Relaxed structures: Fe3SnGe

The outermost plane of Fe on both faces of a (10-11) film of Fe3SnGe was replaced by Co, Ru or Os. The film has 20 atoms in its cell. They relaxed, at the in-plane lattice that an earlier step gave it.

A (10-11) film of Fe3SnGe, about 8 Å thick (on the ordered crystal's own axes), spin-polarized, relaxed in PBEsol:
20
Lattice="7.2072 0.0004 0 -1.7501 4.7075 0 0 0 20.5033" pbc="T T F"
Ge 2.245 0.835 6.522
Fe 1.323 3.171 6.705
Sn 6.076 2.259 7.145
Fe 4.291 0.272 7.774
Fe 3.426 2.597 7.774
Fe 1.215 1.804 8.624
Fe 0.348 4.135 8.624
Sn 4.933 4.513 8.753
Ge 3.397 1.263 9.836
Fe 2.57 3.635 9.762
Fe 1.137 0.423 10.741
Ge 0.31 2.794 10.668
Sn 4.231 4.252 11.751
Fe 2.492 2.253 11.879
Fe 1.609 4.63 11.879
Fe 0.28 1.46 12.729
Fe -0.584 3.785 12.729
Sn 4.838 1.799 13.358
Fe 2.383 0.886 13.798
Ge 1.462 3.223 13.981

A (10-11) film of Fe3SnGe, about 8 Å thick (on the ordered crystal's own axes), with Co for the outermost Fe, spin-polarized, relaxed in PBEsol:
20
Lattice="7.2072 0.0004 0 -1.7501 4.7075 0 0 0 20.4594" pbc="T T F"
Ge 2.239 0.832 6.498
Co 1.274 3.153 6.68
Sn 6.055 2.251 7.094
Fe 4.28 0.246 7.722
Fe 3.402 2.61 7.722
Fe 1.214 1.808 8.601
Fe 0.35 4.132 8.601
Sn 4.928 4.511 8.718
Ge 3.401 1.265 9.802
Fe 2.583 3.64 9.755
Fe 1.123 0.418 10.705
Ge 0.305 2.793 10.657
Sn 4.236 4.254 11.741
Fe 2.493 2.249 11.859
Fe 1.607 4.633 11.859
Fe 0.305 1.447 12.737
Fe -0.574 3.811 12.737
Sn 4.859 1.806 13.366
Co 2.433 0.904 13.779
Ge 1.468 3.225 13.962

A (10-11) film of Fe3SnGe, about 8 Å thick (on the ordered crystal's own axes), with Ru for the outermost Fe, spin-polarized, relaxed in PBEsol:
20
Lattice="7.2072 0.0004 0 -1.7501 4.7075 0 0 0 20.4594" pbc="T T F"
Ge 2.217 0.824 6.445
Ru 1.287 3.158 6.542
Sn 6.053 2.25 7.044
Fe 4.286 0.265 7.728
Fe 3.418 2.6 7.728
Fe 1.222 1.8 8.599
Fe 0.351 4.143 8.599
Sn 4.925 4.51 8.721
Ge 3.403 1.265 9.819
Fe 2.593 3.643 9.753
Ge 0.303 2.792 10.641
Fe 1.114 0.414 10.706
Sn 4.238 4.255 11.738
Fe 2.484 2.257 11.861
Fe 1.605 4.622 11.861
Fe 0.288 1.457 12.731
Fe -0.58 3.792 12.731
Sn 4.861 1.807 13.416
Ru 2.419 0.899 13.918
Ge 1.49 3.233 14.015

A (10-11) film of Fe3SnGe, about 8 Å thick (on the ordered crystal's own axes), with Os for the outermost Fe, spin-polarized, relaxed in PBEsol:
20
Lattice="7.2072 0.0004 0 -1.7501 4.7075 0 0 0 20.4594" pbc="T T F"
Ge 2.224 0.827 6.401
Os 1.306 3.165 6.584
Sn 6.039 2.245 6.991
Fe 4.288 0.271 7.715
Fe 3.424 2.596 7.715
Fe 1.22 1.792 8.606
Fe 0.344 4.148 8.606
Sn 4.92 4.508 8.71
Ge 3.409 1.267 9.812
Fe 2.6 3.646 9.752
Ge 0.298 2.79 10.647
Fe 1.107 0.412 10.707
Sn 4.244 4.257 11.749
Fe 2.486 2.265 11.854
Fe 1.612 4.617 11.854
Fe 0.282 1.461 12.745
Fe -0.582 3.786 12.745
Sn 4.875 1.812 13.468
Os 2.401 0.893 13.876
Ge 1.483 3.23 14.059
